Relaxed crystal structures

LaY4Te6 (Cmcm), relaxed in r2SCAN+rVV10:
{"group": "Cmcm", "cell": {"a": 4.33, "b": 14.231, "c": 22.217}, "sites": [["La", "4c", 0, 0.1563, 0.25], ["Y", "8f", 0, 0.0899, 0.6245], ["Y", "8f", 0, 0.3563, 0.5364], ["Te", "4a", 0, 0, 0], ["Te", "4c", 0, 0.8231, 0.25], ["Te", "8f", 0, 0.2669, 0.0921], ["Te", "8f", 0, 0.4497, 0.6629]]}

YTe3 (Cmcm), relaxed in r2SCAN+rVV10:
{"group": "Cmcm", "cell": {"a": 4.272, "b": 25.743, "c": 4.363}, "sites": [["Y", "4c", 0, 0.1702, 0.25], ["Te", "4c", 0, 0.9272, 0.25], ["Te", "4c", 0, 0.5726, 0.25], ["Te", "4c", 0, 0.2942, 0.25]]}

LaOTe2 (Cmcm), relaxed in r2SCAN+rVV10:
{"group": "Cmcm", "cell": {"a": 4.287, "b": 22.734, "c": 4.381}, "sites": [["La", "4c", 0, 0.2008, 0.25], ["Te", "4c", 0, 0.9188, 0.25], ["Te", "4c", 0, 0.5807, 0.25], ["O", "4c", 0, 0.7503, 0.25]]}

LaTe2S (Cmcm), relaxed in r2SCAN+rVV10:
{"group": "Cmcm", "cell": {"a": 4.27, "b": 25.263, "c": 4.255}, "sites": [["La", "4c", 0, 0.1817, 0.25], ["Te", "4c", 0, 0.9255, 0.25], ["Te", "4c", 0, 0.5746, 0.25], ["S", "4c", 0, 0.2955, 0.25]]}

YTe2S (Cmcm), relaxed in r2SCAN+rVV10:
{"group": "Cmcm", "cell": {"a": 4.143, "b": 24.319, "c": 4.246}, "sites": [["Y", "4c", 0, 0.183, 0.25], ["Te", "4c", 0, 0.9234, 0.25], ["Te", "4c", 0, 0.5767, 0.25], ["S", "4c", 0, 0.2938, 0.25]]}

LaTe3S (P4/nmm), relaxed in r2SCAN+rVV10:
{"group": "P4/nmm", "origin": 2, "cell": {"a": 4.243, "c": 16.631}, "sites": [["La", "2c", 0.25, 0.25, 0.104], ["S", "2c", 0.25, 0.25, 0.9308], ["Te", "4f", 0.75, 0.25, 0.2674], ["Te", "2c", 0.25, 0.25, 0.4887]]}

LaTe3S (P21/m), no spin, relaxed in r2SCAN+rVV10:
{"group": "P2_1/m", "cell": {"a": 4.225, "b": 4.248, "c": 16.741, "beta": 90.8}, "sites": [["La", "2e", 0.2556, 0.25, 0.1035], ["S", "2e", 0.2462, 0.25, 0.9312], ["Te", "2e", 0.7646, 0.25, 0.2659], ["Te", "2e", 0.7353, 0.25, 0.7346], ["Te", "2e", 0.2734, 0.25, 0.4788]]}

LaYTe4S2 (Amm2), relaxed in r2SCAN+rVV10:
{"group": "Amm2", "cell": {"a": 4.275, "b": 4.189, "c": 24.758}, "sites": [["La", "2a", 0, 0, 0.1851], ["Y", "2b", 0.5, 0, 0.8204], ["S", "2a", 0, 0, 0.2993], ["S", "2b", 0.5, 0, 0.7102], ["Te", "2b", 0.5, 0, 0.076], ["Te", "2a", 0, 0, 0.5757], ["Te", "2a", 0, 0, 0.925], ["Te", "2b", 0.5, 0, 0.4247]]}

LaTe2S (Cmcm), relaxed in PBEsol:
{"group": "Cmcm", "cell": {"a": 4.233, "b": 24.975, "c": 4.219}, "sites": [["La", "4c", 0, 0.1822, 0.25], ["Te", "4c", 0, 0.925, 0.25], ["Te", "4c", 0, 0.5751, 0.25], ["S", "4c", 0, 0.2963, 0.25]]}

LaTe2S (Cmcm), relaxed in r2SCAN+rVV10:
{"group": "Cmcm", "cell": {"a": 5.738, "b": 20.012, "c": 4.424}, "sites": [["La", "4c", 0, 0.1866, 0.25], ["Te", "8g", 0.237, 0.9291, 0.25], ["S", "4c", 0, 0.7263, 0.25]]}

LaTe2S (I41/amd), relaxed in r2SCAN+rVV10:
{"group": "I4_1/amd", "origin": 1, "cell": {"a": 4.263, "c": 50.606}, "sites": [["La", "8e", 0, 0, 0.2159], ["S", "8e", 0, 0, 0.2727], ["Te", "8e", 0, 0, 0.0876], ["Te", "8e", 0, 0, 0.4124]]}
